Relaxed structures: I4/mmm Ca4As2O(101) on Pnma MgB4(001)

2 cells of Ca4As2O(101) on 3 of MgB4(001), with [010] along [010]; the film is strained by +2.4% and −3.4% in the plane and +0.1% along its normal. The learned potential PET-MAD placed the film on the substrate, for up to three pairs of terminations. DFT then relaxed up to 6 Å on each side of the interface, with the rest of the substrate held and the rest of the film rigid, and the same atoms of each slab alone.

The interface (24 As, 144 B, 48 Ca, 36 Mg and 12 O atoms), relaxed in r2SCAN+rVV10:
264
Lattice="4.3772 0 0 0 16.4021 0 0 0 61.44" pbc="T T F"
Mg 1.083 5.264 6.933
Mg 1.083 10.732 6.933
Mg 1.083 16.199 6.933
B 3.279 1.112 7.012
B 3.279 6.579 7.012
B 3.279 12.047 7.012
B 3.281 2.817 7.223
B 3.281 8.285 7.223
B 3.281 13.752 7.223
B 0.272 1.961 7.592
B 1.909 1.961 7.59
B 0.272 7.429 7.592
B 1.909 7.428 7.59
B 0.272 12.896 7.592
B 1.909 12.896 7.59
B 2.429 3.457 8.543
B 4.131 3.457 8.543
B 2.429 8.924 8.543
B 4.131 8.925 8.543
B 2.429 14.391 8.543
B 4.131 14.392 8.543
Mg 3.282 0.227 9.114
Mg 3.282 5.694 9.114
Mg 3.282 11.162 9.114
B 1.091 2.44 9.203
B 1.091 4.262 9.2
B 1.091 7.908 9.203
B 1.091 9.729 9.2
B 1.091 13.375 9.203
B 1.091 15.197 9.2
B 1.091 1.515 10.654
B 1.092 5.162 10.692
B 1.091 6.982 10.654
B 1.092 10.629 10.692
B 1.091 12.45 10.654
B 1.092 16.096 10.692
Mg 3.286 2.982 10.77
Mg 3.286 8.45 10.77
Mg 3.286 13.917 10.77
B 2.442 0.724 11.323
B 4.119 0.723 11.323
B 2.442 6.191 11.323
B 4.119 6.191 11.323
B 2.442 11.659 11.323
B 4.119 11.658 11.323
B 0.254 4.737 12.254
B 1.934 4.737 12.254
B 0.254 10.205 12.254
B 1.934 10.205 12.254
B 0.254 15.672 12.254
B 1.934 15.672 12.254
Mg 1.094 2.49 12.817
Mg 1.094 7.957 12.817
Mg 1.094 13.425 12.817
B 3.283 0.286 12.883
B 3.283 3.94 12.917
B 3.283 5.753 12.883
B 3.283 9.408 12.917
B 3.283 11.221 12.883
B 3.283 14.875 12.917
B 3.283 1.206 14.361
B 3.283 3.02 14.395
B 3.283 6.674 14.361
B 3.283 8.487 14.395
B 3.283 12.141 14.361
B 3.283 13.954 14.395
Mg 1.094 5.224 14.461
Mg 1.094 10.691 14.461
Mg 1.094 16.159 14.461
B 0.254 2.004 15.024
B 1.934 2.004 15.024
B 0.254 7.471 15.024
B 1.934 7.471 15.024
B 0.254 12.938 15.024
B 1.934 12.938 15.024
B 2.443 3.464 15.951
B 4.123 3.464 15.951
B 2.443 8.931 15.951
B 4.123 8.931 15.951
B 2.443 14.399 15.951
B 4.123 14.399 15.951
Mg 3.283 0.244 16.513
Mg 3.283 5.711 16.513
Mg 3.283 11.178 16.513
B 1.094 2.448 16.579
B 1.094 4.261 16.614
B 1.094 7.915 16.579
B 1.094 9.728 16.614
B 1.094 13.383 16.579
B 1.094 15.196 16.614
B 1.094 1.527 18.057
B 1.094 5.181 18.092
B 1.094 6.995 18.057
B 1.094 10.649 18.092
B 1.094 12.462 18.057
B 1.094 16.116 18.092
Mg 3.283 2.977 18.158
Mg 3.283 8.445 18.158
Mg 3.283 13.912 18.158
B 2.443 0.73 18.72
B 4.123 0.73 18.72
B 2.443 6.197 18.72
B 4.123 6.197 18.72
B 2.443 11.665 18.72
B 4.123 11.665 18.72
B 0.254 4.737 19.648
B 1.934 4.737 19.648
B 0.254 10.205 19.648
B 1.934 10.205 19.648
B 0.254 15.672 19.648
B 1.934 15.672 19.648
Mg 1.094 2.49 20.21
Mg 1.094 7.957 20.21
Mg 1.094 13.425 20.21
B 3.283 0.286 20.276
B 3.283 3.94 20.31
B 3.283 5.753 20.276
B 3.283 9.408 20.31
B 3.283 11.221 20.276
B 3.283 14.875 20.31
B 3.283 1.206 21.754
B 3.283 3.02 21.788
B 3.283 6.674 21.754
B 3.283 8.487 21.788
B 3.283 12.141 21.754
B 3.283 13.954 21.788
Mg 1.094 5.224 21.855
Mg 1.094 10.691 21.855
Mg 1.094 16.159 21.855
B 0.254 2.004 22.417
B 1.934 2.004 22.417
B 0.254 7.471 22.417
B 1.934 7.471 22.417
B 0.254 12.938 22.417
B 1.934 12.938 22.417
B 2.445 3.454 23.345
B 4.123 3.455 23.344
B 2.445 14.399 23.349
B 4.118 14.4 23.349
B 2.446 8.898 23.379
B 4.12 8.898 23.377
Mg 3.283 0.27 23.887
Mg 3.282 5.717 23.918
Mg 3.281 11.128 23.912
B 1.095 2.44 23.954
B 1.097 4.237 24.015
B 1.096 7.873 23.997
B 1.093 9.718 24.012
B 1.091 13.407 23.969
B 1.093 15.214 23.994
B 1.093 1.571 25.44
B 1.084 10.716 25.434
B 1.083 12.528 25.447
B 1.094 16.171 25.447
B 1.102 5.085 25.521
B 1.101 6.929 25.476
Mg 3.295 3.078 25.597
Mg 3.263 13.924 25.602
Mg 3.299 8.293 25.692
B 2.432 0.778 26.069
B 4.132 0.775 26.069
B 2.45 6.112 26.111
B 4.132 6.109 26.111
B 2.418 11.726 26.073
B 4.123 11.726 26.07
B 0.271 10.223 27.01
B 1.891 10.226 27.016
B 0.277 4.704 27.133
B 1.929 4.711 27.13
B 0.285 15.662 27.093
B 1.898 15.657 27.089
B 3.281 0.135 27.382
B 3.271 11.079 27.392
Mg 1.109 2.505 27.736
B 3.295 5.687 27.654
B 3.268 9.473 27.656
B 3.278 14.891 27.747
B 3.288 3.951 27.8
Mg 1.064 13.358 27.847
Mg 3.237 7.546 28.778
Ca 1.058 9.535 29.417
As 3.209 3.235 29.833
Ca 1.02 5.317 29.786
Ca 3.228 0.453 29.924
As 1.044 12.104 30.225
Ca 3.235 13.857 30.469
As 3.206 7.949 31.292
As 1.038 16.057 31.513
Ca 3.227 10.908 32.127
Ca 1.027 2.565 32.161
O 1.026 4.867 32.477
Ca 3.215 5.24 32.52
O 3.226 13.27 32.734
Ca 1.037 13.461 32.795
Ca 1.025 7.84 33.457
Ca 3.224 15.971 33.63
As 3.219 2.469 34.336
As 1.033 10.657 34.353
Ca 1.031 4.533 34.896
Ca 3.22 12.734 34.896
As 3.219 6.61 35.506
As 1.03 14.811 35.506
Ca 1.034 1.303 36.317
Ca 3.223 9.504 36.317
O 1.032 3.879 37.073
Ca 3.22 3.877 37.072
Ca 1.031 12.079 37.072
O 3.22 12.08 37.073
Ca 1.03 6.452 37.83
Ca 3.219 14.653 37.83
As 3.222 1.143 38.64
As 1.033 9.345 38.64
Ca 1.031 3.22 39.247
Ca 3.22 11.421 39.247
As 3.219 5.297 39.857
As 1.03 13.498 39.857
Ca 3.223 8.191 40.669
Ca 1.034 16.392 40.669
O 1.032 2.566 41.424
Ca 3.22 2.565 41.423
Ca 1.031 10.766 41.423
O 3.22 10.767 41.424
Ca 1.03 5.139 42.182
Ca 3.219 13.34 42.182
As 1.033 8.032 42.991
As 3.222 16.233 42.991
Ca 1.031 1.907 43.599
Ca 3.22 10.108 43.599
As 3.219 3.984 44.209
As 1.03 12.185 44.209
Ca 3.223 6.878 45.02
Ca 1.034 15.079 45.02
O 1.032 1.253 45.776
Ca 3.22 1.252 45.775
Ca 1.031 9.453 45.775
O 3.22 9.454 45.776
Ca 1.03 3.826 46.533
Ca 3.219 12.027 46.533
As 1.033 6.719 47.343
As 3.222 14.92 47.343
Ca 1.031 0.594 47.95
Ca 3.22 8.795 47.95
As 3.219 2.671 48.56
As 1.03 10.872 48.56
Ca 3.223 5.565 49.372
Ca 1.034 13.767 49.372
Ca 1.032 8.13 50.113
O 3.22 8.059 50.104
O 1.032 16.26 50.104
Ca 3.22 16.331 50.113
Ca 1.032 2.492 50.841
Ca 3.221 10.693 50.841
As 1.032 5.431 51.657
As 3.22 13.632 51.657
Ca 3.218 7.601 52.354
Ca 1.029 15.802 52.354
As 3.216 1.366 52.808
As 1.028 9.567 52.808
Ca 3.22 4.358 53.318
Ca 1.032 12.559 53.318
O 3.216 6.358 54.376
O 1.027 14.559 54.376
Ca 1.029 7.012 54.526
Ca 3.218 15.213 54.526

The strained slab of I4/mmm Ca4As2O(101) alone (24 As, 48 Ca and 12 O atoms), relaxed in r2SCAN+rVV10:
84
Lattice="4.3772 0 0 0 16.4021 0 0 0 38.4" pbc="T T F"
Ca 3.197 0.917 6.786
Ca 1.01 9.119 6.79
As 3.208 3.581 7.363
As 1.019 11.784 7.36
Ca 1.018 5.503 7.468
Ca 3.206 13.701 7.463
As 3.2 7.778 8.147
As 1.011 15.977 8.144
Ca 1.019 2.494 9.23
Ca 3.208 10.707 9.23
Ca 3.207 5.138 9.811
O 1.018 5.276 9.806
Ca 1.018 13.343 9.811
O 3.206 13.467 9.801
Ca 1.018 7.636 10.546
Ca 3.207 15.835 10.548
As 3.207 2.397 11.445
As 1.018 10.6 11.446
Ca 1.018 4.514 11.984
Ca 3.207 12.715 11.984
As 3.205 6.59 12.594
As 1.017 14.791 12.594
Ca 1.021 1.284 13.406
Ca 3.21 9.485 13.406
O 1.018 3.86 14.161
Ca 3.206 3.858 14.16
Ca 1.018 12.059 14.16
O 3.207 12.061 14.161
Ca 1.017 6.432 14.919
Ca 3.205 14.633 14.919
As 3.208 1.124 15.728
As 1.02 9.325 15.728
Ca 1.018 3.201 16.336
Ca 3.207 11.402 16.336
As 3.205 5.277 16.946
As 1.017 13.478 16.946
Ca 3.21 8.172 17.758
Ca 1.021 16.373 17.758
O 1.018 2.547 18.513
Ca 3.206 2.545 18.512
Ca 1.018 10.746 18.512
O 3.207 10.748 18.513
Ca 1.017 5.119 19.27
Ca 3.205 13.32 19.27
As 1.02 8.012 20.08
As 3.208 16.213 20.08
Ca 1.018 1.888 20.687
Ca 3.207 10.089 20.687
As 3.205 3.964 21.297
As 1.017 12.165 21.297
Ca 3.21 6.859 22.109
Ca 1.021 15.06 22.109
O 1.018 1.234 22.864
Ca 3.206 1.232 22.863
Ca 1.018 9.433 22.863
O 3.207 9.435 22.864
Ca 1.017 3.806 23.622
Ca 3.205 12.008 23.622
As 1.02 6.699 24.431
As 3.208 14.9 24.431
Ca 1.018 0.575 25.039
Ca 3.207 8.776 25.039
As 3.205 2.651 25.649
As 1.017 10.852 25.649
Ca 3.21 5.546 26.461
Ca 1.021 13.747 26.461
O 3.207 8.039 27.192
Ca 1.018 8.111 27.202
O 1.018 16.24 27.192
Ca 3.207 16.312 27.202
Ca 1.019 2.473 27.93
Ca 3.207 10.674 27.93
As 1.018 5.411 28.745
As 3.207 13.612 28.745
Ca 3.204 7.581 29.442
Ca 1.016 15.782 29.442
As 3.203 1.346 29.896
As 1.014 9.547 29.896
Ca 3.207 4.338 30.407
Ca 1.018 12.539 30.407
O 3.203 6.338 31.465
O 1.014 14.54 31.465
Ca 1.016 6.993 31.614
Ca 3.204 15.194 31.614

The interface (24 As, 144 B, 48 Ca, 36 Mg and 12 O atoms), relaxed in r2SCAN+rVV10:
264
Lattice="4.3772 0 0 0 16.4021 0 0 0 60.48" pbc="T T F"
Mg 1.083 5.264 6.613
Mg 1.083 10.732 6.613
Mg 1.083 16.199 6.613
B 3.279 1.112 6.691
B 3.279 6.579 6.691
B 3.279 12.047 6.691
B 3.281 2.817 6.903
B 3.281 8.285 6.903
B 3.281 13.752 6.903
B 0.272 1.961 7.271
B 1.909 1.961 7.27
B 0.272 7.429 7.271
B 1.909 7.428 7.27
B 0.272 12.896 7.271
B 1.909 12.896 7.27
B 2.429 3.457 8.223
B 4.131 3.457 8.223
B 2.429 8.924 8.223
B 4.131 8.925 8.223
B 2.429 14.391 8.223
B 4.131 14.392 8.223
Mg 3.282 0.227 8.793
Mg 3.282 5.694 8.793
Mg 3.282 11.162 8.793
B 1.091 2.44 8.882
B 1.091 4.262 8.88
B 1.091 7.908 8.882
B 1.091 9.729 8.88
B 1.091 13.375 8.882
B 1.091 15.197 8.88
B 1.091 1.515 10.334
B 1.091 6.982 10.334
B 1.091 12.45 10.334
Mg 3.286 2.982 10.45
B 1.092 5.162 10.371
Mg 3.286 8.45 10.45
B 1.092 10.629 10.371
Mg 3.286 13.917 10.45
B 1.092 16.096 10.371
B 2.442 0.724 11.002
B 4.119 0.723 11.002
B 2.442 6.191 11.002
B 4.119 6.191 11.002
B 2.442 11.659 11.002
B 4.119 11.658 11.002
B 0.254 4.737 11.934
B 1.934 4.737 11.934
B 0.254 10.205 11.934
B 1.934 10.205 11.934
B 0.254 15.672 11.934
B 1.934 15.672 11.934
Mg 1.094 2.49 12.496
Mg 1.094 7.957 12.496
Mg 1.094 13.425 12.496
B 3.283 0.286 12.563
B 3.283 3.94 12.597
B 3.283 5.753 12.563
B 3.283 9.408 12.597
B 3.283 11.221 12.563
B 3.283 14.875 12.597
B 3.283 1.206 14.041
B 3.283 6.674 14.041
B 3.283 12.141 14.041
B 3.283 3.02 14.075
Mg 1.094 5.224 14.141
B 3.283 8.487 14.075
Mg 1.094 10.691 14.141
B 3.283 13.954 14.075
Mg 1.094 16.159 14.141
B 0.254 2.004 14.703
B 1.934 2.004 14.703
B 0.254 7.471 14.703
B 1.934 7.471 14.703
B 0.254 12.938 14.703
B 1.934 12.938 14.703
B 2.443 3.464 15.631
B 4.123 3.464 15.631
B 2.443 8.931 15.631
B 4.123 8.931 15.631
B 2.443 14.399 15.631
B 4.123 14.399 15.631
Mg 3.283 0.244 16.193
Mg 3.283 5.711 16.193
Mg 3.283 11.178 16.193
B 1.094 2.448 16.259
B 1.094 4.261 16.293
B 1.094 7.915 16.259
B 1.094 9.728 16.293
B 1.094 13.383 16.259
B 1.094 15.196 16.293
B 1.094 1.527 17.737
B 1.094 6.995 17.737
B 1.094 12.462 17.737
Mg 3.283 2.977 17.838
B 1.094 5.181 17.771
Mg 3.283 8.445 17.838
B 1.094 10.649 17.771
Mg 3.283 13.912 17.838
B 1.094 16.116 17.771
B 2.443 0.73 18.4
B 4.123 0.73 18.4
B 2.443 6.197 18.4
B 4.123 6.197 18.4
B 2.443 11.665 18.4
B 4.123 11.665 18.4
B 0.254 4.737 19.327
B 1.934 4.737 19.327
B 0.254 10.205 19.327
B 1.934 10.205 19.327
B 0.254 15.672 19.327
B 1.934 15.672 19.327
Mg 1.094 2.49 19.889
Mg 1.094 7.957 19.889
Mg 1.094 13.425 19.889
B 3.283 0.286 19.956
B 3.283 3.94 19.99
B 3.283 5.753 19.956
B 3.283 9.408 19.99
B 3.283 11.221 19.956
B 3.283 14.875 19.99
B 3.283 1.206 21.434
B 3.283 6.674 21.434
B 3.283 12.141 21.434
B 3.283 3.02 21.468
Mg 1.094 5.224 21.534
B 3.283 8.487 21.468
Mg 1.094 10.691 21.534
B 3.283 13.954 21.468
Mg 1.094 16.159 21.534
B 0.254 2.004 22.096
B 1.934 2.004 22.096
B 0.254 7.471 22.096
B 1.934 7.471 22.096
B 0.254 12.938 22.096
B 1.934 12.938 22.096
B 2.445 3.468 23.023
B 4.121 3.468 23.023
B 2.445 14.393 23.002
B 4.121 14.393 23.002
B 2.447 8.894 23.086
B 4.119 8.894 23.086
Mg 3.283 0.233 23.545
B 1.094 2.452 23.633
Mg 3.282 5.769 23.621
Mg 3.283 11.114 23.601
B 1.095 13.389 23.619
B 1.094 4.261 23.687
B 1.094 7.883 23.705
B 1.095 9.708 23.736
B 1.094 15.196 23.652
B 1.094 1.564 25.103
B 1.095 12.487 25.061
B 1.094 16.145 25.088
B 1.095 5.134 25.188
B 1.095 6.974 25.222
B 1.095 10.675 25.2
Mg 3.284 13.834 25.175
Mg 3.284 3.033 25.258
Mg 3.284 8.461 25.542
B 2.434 0.762 25.708
B 4.132 0.761 25.708
B 2.44 6.137 25.85
B 4.128 6.138 25.85
B 2.446 11.728 25.756
B 4.122 11.728 25.756
B 0.284 15.637 26.728
B 1.905 15.637 26.728
B 0.27 4.637 26.81
B 1.919 4.637 26.81
B 0.262 10.401 26.82
B 1.929 10.401 26.82
B 3.283 0.1 27.021
B 3.283 14.866 27.221
Mg 1.096 2.398 27.347
B 3.284 5.584 27.349
B 3.284 11.544 27.317
Mg 1.095 13.276 27.295
B 3.284 3.852 27.466
B 3.284 9.756 27.615
Mg 1.095 6.614 28.08
O 3.285 9.281 28.991
Ca 1.096 9.785 29.113
O 1.097 1.86 29.235
Ca 3.286 1.351 29.29
Ca 1.099 3.973 30.101
Ca 3.285 12.469 30.215
As 1.097 6.847 30.792
As 3.286 15.167 30.975
Ca 3.285 8.764 31.156
Ca 1.097 0.724 31.317
As 1.097 11.101 31.811
As 3.286 2.885 31.982
Ca 3.286 5.715 32.788
Ca 1.098 14.015 32.828
Ca 1.097 8.389 33.449
Ca 3.286 0.241 33.539
O 3.286 8.454 33.472
O 1.098 0.298 33.552
Ca 1.096 2.754 34.248
Ca 3.285 10.955 34.248
As 1.099 5.647 35.057
As 3.288 13.848 35.057
Ca 3.286 7.723 35.665
Ca 1.098 15.925 35.665
As 3.285 1.599 36.275
As 1.097 9.8 36.275
Ca 3.289 4.494 37.086
Ca 1.101 12.695 37.086
Ca 1.097 7.068 37.84
O 3.286 7.069 37.842
O 1.098 15.271 37.842
Ca 3.286 15.269 37.84
Ca 1.096 1.441 38.599
Ca 3.285 9.642 38.599
As 1.099 4.334 39.409
As 3.288 12.535 39.409
Ca 3.286 6.41 40.016
Ca 1.098 14.612 40.016
As 3.285 0.286 40.626
As 1.097 8.487 40.626
Ca 3.289 3.181 41.438
Ca 1.101 11.382 41.438
Ca 1.097 5.755 42.192
O 3.286 5.756 42.193
O 1.098 13.958 42.193
Ca 3.286 13.956 42.192
Ca 1.096 0.128 42.951
Ca 3.285 8.329 42.951
As 1.099 3.021 43.76
As 3.288 11.222 43.76
Ca 3.286 5.098 44.368
Ca 1.098 13.299 44.368
As 1.097 7.174 44.978
As 3.285 15.375 44.978
Ca 3.289 1.868 45.789
Ca 1.101 10.069 45.789
Ca 1.097 4.442 46.544
O 3.286 4.444 46.545
O 1.098 12.645 46.545
Ca 3.286 12.643 46.544
Ca 3.285 7.016 47.302
Ca 1.096 15.217 47.302
As 1.099 1.708 48.112
As 3.288 9.909 48.112
Ca 3.286 3.785 48.719
Ca 1.098 11.986 48.719
As 1.097 5.902 49.259
As 3.285 14.103 49.259
Ca 3.291 0.662 50.158
Ca 1.102 8.863 50.158
O 3.287 3.045 50.904
Ca 1.099 3.153 50.894
O 1.099 11.246 50.904
Ca 3.287 11.354 50.894
Ca 3.286 5.782 51.469
Ca 1.098 13.983 51.469
As 1.096 0.521 52.551
As 3.285 8.722 52.551
Ca 3.287 2.807 53.247
Ca 1.098 11.008 53.247
As 1.097 4.714 53.346
As 3.285 12.915 53.346
Ca 1.096 7.384 53.912
Ca 3.285 15.585 53.912

The strained slab of I4/mmm Ca4As2O(101) alone (24 As, 48 Ca and 12 O atoms), relaxed in r2SCAN+rVV10:
84
Lattice="4.3772 0 0 0 16.4021 0 0 0 38.4" pbc="T T F"
Ca 3.292 1.439 6.793
Ca 1.103 9.64 6.793
O 1.103 2.066 6.926
O 3.292 10.267 6.926
Ca 1.103 4.062 8.017
Ca 3.292 12.263 8.017
As 1.104 7.039 8.494
As 3.293 15.24 8.494
Ca 1.104 0.802 8.941
Ca 3.292 9.003 8.941
As 3.292 2.984 9.659
As 1.104 11.185 9.659
Ca 3.293 5.919 10.473
Ca 1.105 14.12 10.473
O 1.105 0.344 11.199
Ca 3.293 0.286 11.188
Ca 1.105 8.487 11.188
O 3.293 8.545 11.199
Ca 1.104 2.855 11.949
Ca 3.293 11.056 11.949
As 1.107 5.747 12.758
As 3.296 13.948 12.758
Ca 3.294 7.824 13.366
Ca 1.105 16.025 13.366
As 3.293 1.7 13.976
As 1.104 9.9 13.976
Ca 3.297 4.594 14.787
Ca 1.108 12.795 14.787
Ca 1.105 7.168 15.541
O 3.294 7.17 15.543
O 1.105 15.371 15.543
Ca 3.294 15.369 15.541
Ca 1.104 1.542 16.3
Ca 3.293 9.743 16.3
As 1.107 4.434 17.11
As 3.296 12.635 17.11
Ca 3.294 6.511 17.717
Ca 1.105 14.712 17.717
As 3.293 0.387 18.327
As 1.104 8.588 18.327
Ca 3.297 3.281 19.139
Ca 1.108 11.482 19.139
Ca 1.105 5.855 19.893
O 3.294 5.857 19.894
O 1.105 14.058 19.894
Ca 3.294 14.056 19.893
Ca 1.104 0.229 20.652
Ca 3.293 8.43 20.652
As 1.107 3.121 21.461
As 3.296 11.322 21.461
Ca 3.294 5.198 22.069
Ca 1.105 13.399 22.069
As 1.104 7.275 22.679
As 3.293 15.476 22.679
Ca 3.297 1.968 23.491
Ca 1.108 10.169 23.491
Ca 1.105 4.542 24.245
O 3.294 4.544 24.246
O 1.105 12.745 24.246
Ca 3.294 12.743 24.245
Ca 3.293 7.117 25.003
Ca 1.104 15.318 25.003
As 1.107 1.808 25.813
As 3.296 10.009 25.813
Ca 3.294 3.885 26.42
Ca 1.105 12.086 26.42
As 1.104 6.002 26.96
As 3.293 14.203 26.96
Ca 3.298 0.762 27.86
Ca 1.109 8.964 27.86
O 3.295 3.146 28.605
Ca 1.106 3.254 28.595
O 1.106 11.347 28.605
Ca 3.295 11.455 28.595
Ca 3.294 5.883 29.17
Ca 1.105 14.084 29.17
As 1.104 0.622 30.252
As 3.293 8.822 30.252
Ca 3.295 2.908 30.948
Ca 1.106 11.109 30.948
As 1.104 4.814 31.047
As 3.293 13.015 31.047
Ca 1.104 7.484 31.613
Ca 3.293 15.685 31.613

The interface (24 As, 144 B, 48 Ca, 36 Mg and 12 O atoms), relaxed in r2SCAN+rVV10:
264
Lattice="4.3772 0 0 0 16.4021 0 0 0 61.44" pbc="T T F"
B 2.485 3.407 6.884
B 4.073 3.407 6.877
B 2.485 8.875 6.884
B 4.073 8.874 6.877
B 2.485 14.342 6.884
B 4.073 14.342 6.877
Mg 3.288 0.262 7.165
Mg 3.288 5.729 7.165
Mg 3.288 11.196 7.165
B 1.09 4.269 7.341
B 1.09 9.736 7.341
B 1.09 15.204 7.341
B 1.089 2.529 7.415
B 1.089 7.996 7.415
B 1.089 13.464 7.415
B 1.09 1.495 8.773
B 1.091 5.174 8.834
B 1.09 6.962 8.773
B 1.091 10.641 8.834
B 1.09 12.43 8.773
B 1.091 16.109 8.834
Mg 3.295 2.933 9.018
Mg 3.295 8.401 9.018
Mg 3.295 13.868 9.018
B 2.442 0.696 9.464
B 4.118 0.695 9.465
B 2.442 6.164 9.464
B 4.118 6.162 9.465
B 2.442 11.631 9.464
B 4.118 11.63 9.465
B 0.257 4.727 10.406
B 1.931 4.728 10.406
B 0.257 10.194 10.406
B 1.931 10.195 10.406
B 0.257 15.662 10.406
B 1.931 15.662 10.406
B 3.281 0.293 11.04
Mg 1.101 2.452 10.955
B 3.281 5.76 11.04
Mg 1.101 7.92 10.955
B 3.281 11.227 11.04
Mg 1.101 13.387 10.955
B 3.282 3.953 11.098
B 3.282 9.42 11.098
B 3.282 14.887 11.098
B 3.283 1.206 12.526
B 3.283 6.674 12.526
B 3.283 12.141 12.526
B 3.283 3.02 12.56
Mg 1.094 5.224 12.627
B 3.283 8.487 12.56
Mg 1.094 10.691 12.627
B 3.283 13.954 12.56
Mg 1.094 16.159 12.627
B 0.254 2.004 13.189
B 1.934 2.004 13.189
B 0.254 7.471 13.189
B 1.934 7.471 13.189
B 0.254 12.938 13.189
B 1.934 12.938 13.189
B 2.443 3.464 14.116
B 4.123 3.464 14.116
B 2.443 8.931 14.116
B 4.123 8.931 14.116
B 2.443 14.399 14.116
B 4.123 14.399 14.116
Mg 3.283 0.244 14.678
B 1.094 2.448 14.745
Mg 3.283 5.711 14.678
B 1.094 7.915 14.745
Mg 3.283 11.178 14.678
B 1.094 13.383 14.745
B 1.094 4.261 14.779
B 1.094 9.728 14.779
B 1.094 15.196 14.779
B 1.094 1.527 16.223
B 1.094 6.995 16.223
B 1.094 12.462 16.223
Mg 3.283 2.977 16.323
B 1.094 5.181 16.257
Mg 3.283 8.445 16.323
B 1.094 10.649 16.257
Mg 3.283 13.912 16.323
B 1.094 16.116 16.257
B 2.443 0.73 16.885
B 4.123 0.73 16.885
B 2.443 6.197 16.885
B 4.123 6.197 16.885
B 2.443 11.665 16.885
B 4.123 11.665 16.885
B 0.254 4.737 17.813
B 1.934 4.737 17.813
B 0.254 10.205 17.813
B 1.934 10.205 17.813
B 0.254 15.672 17.813
B 1.934 15.672 17.813
B 3.283 0.286 18.441
Mg 1.094 2.49 18.375
B 3.283 5.753 18.441
Mg 1.094 7.957 18.375
B 3.283 11.221 18.441
Mg 1.094 13.425 18.375
B 3.283 3.94 18.476
B 3.283 9.408 18.476
B 3.283 14.875 18.476
B 3.283 1.206 19.919
B 3.283 6.674 19.919
B 3.283 12.141 19.919
B 3.283 3.02 19.953
Mg 1.094 5.224 20.02
B 3.283 8.487 19.953
Mg 1.094 10.691 20.02
B 3.283 13.954 19.953
Mg 1.094 16.159 20.02
B 0.254 2.004 20.582
B 1.934 2.004 20.582
B 0.254 7.471 20.582
B 1.934 7.471 20.582
B 0.254 12.938 20.582
B 1.934 12.938 20.582
B 2.443 3.464 21.509
B 4.123 3.464 21.509
B 2.443 8.931 21.509
B 4.123 8.931 21.509
B 2.443 14.399 21.509
B 4.123 14.399 21.509
Mg 3.283 0.244 22.072
B 1.094 2.448 22.138
Mg 3.283 5.711 22.072
B 1.094 7.915 22.138
Mg 3.283 11.178 22.072
B 1.094 13.383 22.138
B 1.094 4.261 22.172
B 1.094 9.728 22.172
B 1.094 15.196 22.172
B 1.107 1.483 23.605
B 1.115 5.232 23.618
B 1.12 7.028 23.583
B 1.039 12.461 23.636
Mg 3.35 2.944 23.691
Mg 3.351 8.451 23.698
B 1.049 10.629 23.655
B 1.107 16.085 23.689
Mg 3.239 13.942 23.767
B 2.476 6.251 24.239
B 2.458 0.688 24.315
B 4.139 0.682 24.321
B 4.159 6.248 24.254
B 2.375 11.64 24.308
B 4.058 11.646 24.282
B 0.298 4.824 25.179
B 1.961 4.823 25.151
B 0.182 10.167 25.166
B 1.844 10.185 25.25
B 0.273 15.696 25.33
B 1.938 15.704 25.327
Mg 1.184 2.591 25.583
B 3.31 4.026 25.765
B 3.32 5.789 25.809
Mg 1.246 7.821 25.774
B 3.207 9.335 25.831
B 3.22 11.141 25.827
Mg 1.027 13.482 25.807
B 3.289 0.289 25.934
B 3.296 14.867 25.989
B 3.297 3.172 27.218
B 3.385 8.277 27.185
B 3.289 1.381 27.313
B 3.148 13.664 27.251
B 3.355 6.543 27.418
B 3.22 11.928 27.414
Mg 0.409 10.139 27.495
B 0.307 2.337 27.636
Mg 1.444 4.818 27.575
B 1.923 2.307 27.725
B 0.261 12.592 27.838
B 1.826 12.809 27.837
Mg 0.951 0.131 27.893
B 0.348 7.458 27.877
B 2.006 7.363 27.993
Ca 3.633 2.545 29.868
As 1.401 8.242 29.881
Ca 2.129 11.084 29.869
Ca 3.684 6.137 30.255
As 4.041 16.137 30.264
Ca 1.799 14.223 30.389
As 1.526 3.991 31.299
As 4.155 12.018 31.545
Ca 1.719 0.798 32.204
Ca 3.957 9.162 32.288
O 3.827 6.84 32.636
Ca 1.644 6.527 32.741
Ca 3.979 14.649 32.788
O 1.796 14.845 32.787
Ca 3.837 3.931 33.564
Ca 1.825 12.188 33.661
As 3.92 1.097 34.428
As 1.731 9.27 34.429
Ca 3.916 7.208 34.982
Ca 1.728 15.409 34.982
As 1.727 5.131 35.592
As 3.915 13.332 35.592
Ca 1.731 2.237 36.403
Ca 3.92 10.438 36.403
Ca 1.728 7.863 37.158
O 3.917 7.862 37.159
O 1.728 16.063 37.159
Ca 3.916 16.064 37.158
Ca 3.915 5.289 37.916
Ca 1.726 13.49 37.916
As 3.918 2.396 38.726
As 1.73 10.597 38.726
Ca 1.728 0.32 39.333
Ca 3.916 8.521 39.333
As 1.727 6.444 39.943
As 3.915 14.645 39.943
Ca 1.731 3.55 40.755
Ca 3.92 11.751 40.755
O 1.728 0.974 41.51
Ca 3.916 0.975 41.509
Ca 1.728 9.176 41.509
O 3.917 9.175 41.51
Ca 3.915 6.602 42.268
Ca 1.726 14.803 42.268
As 3.918 3.709 43.077
As 1.73 11.91 43.077
Ca 1.728 1.633 43.685
Ca 3.916 9.834 43.685
As 1.727 7.757 44.295
As 3.915 15.958 44.295
Ca 1.731 4.862 45.107
Ca 3.92 13.064 45.107
O 1.728 2.287 45.862
Ca 3.916 2.288 45.861
Ca 1.728 10.489 45.861
O 3.917 10.488 45.862
Ca 3.915 7.915 46.619
Ca 1.726 16.116 46.619
As 3.918 5.022 47.429
As 1.73 13.223 47.429
Ca 1.728 2.946 48.036
Ca 3.916 11.147 48.036
As 3.915 0.869 48.646
As 1.727 9.07 48.646
Ca 1.731 6.176 49.458
Ca 3.92 14.377 49.458
Ca 3.917 3.611 50.199
O 1.728 3.682 50.19
Ca 1.728 11.812 50.199
O 3.917 11.883 50.19
Ca 1.728 1.048 50.927
Ca 3.917 9.248 50.927
As 3.917 6.31 51.743
As 1.728 14.511 51.743
Ca 1.725 4.14 52.44
Ca 3.914 12.341 52.44
As 3.913 2.174 52.894
As 1.724 10.375 52.894
Ca 1.728 7.383 53.404
Ca 3.917 15.584 53.404
O 1.724 5.383 54.462
O 3.912 13.584 54.462
Ca 3.914 4.729 54.611
Ca 1.726 12.93 54.611
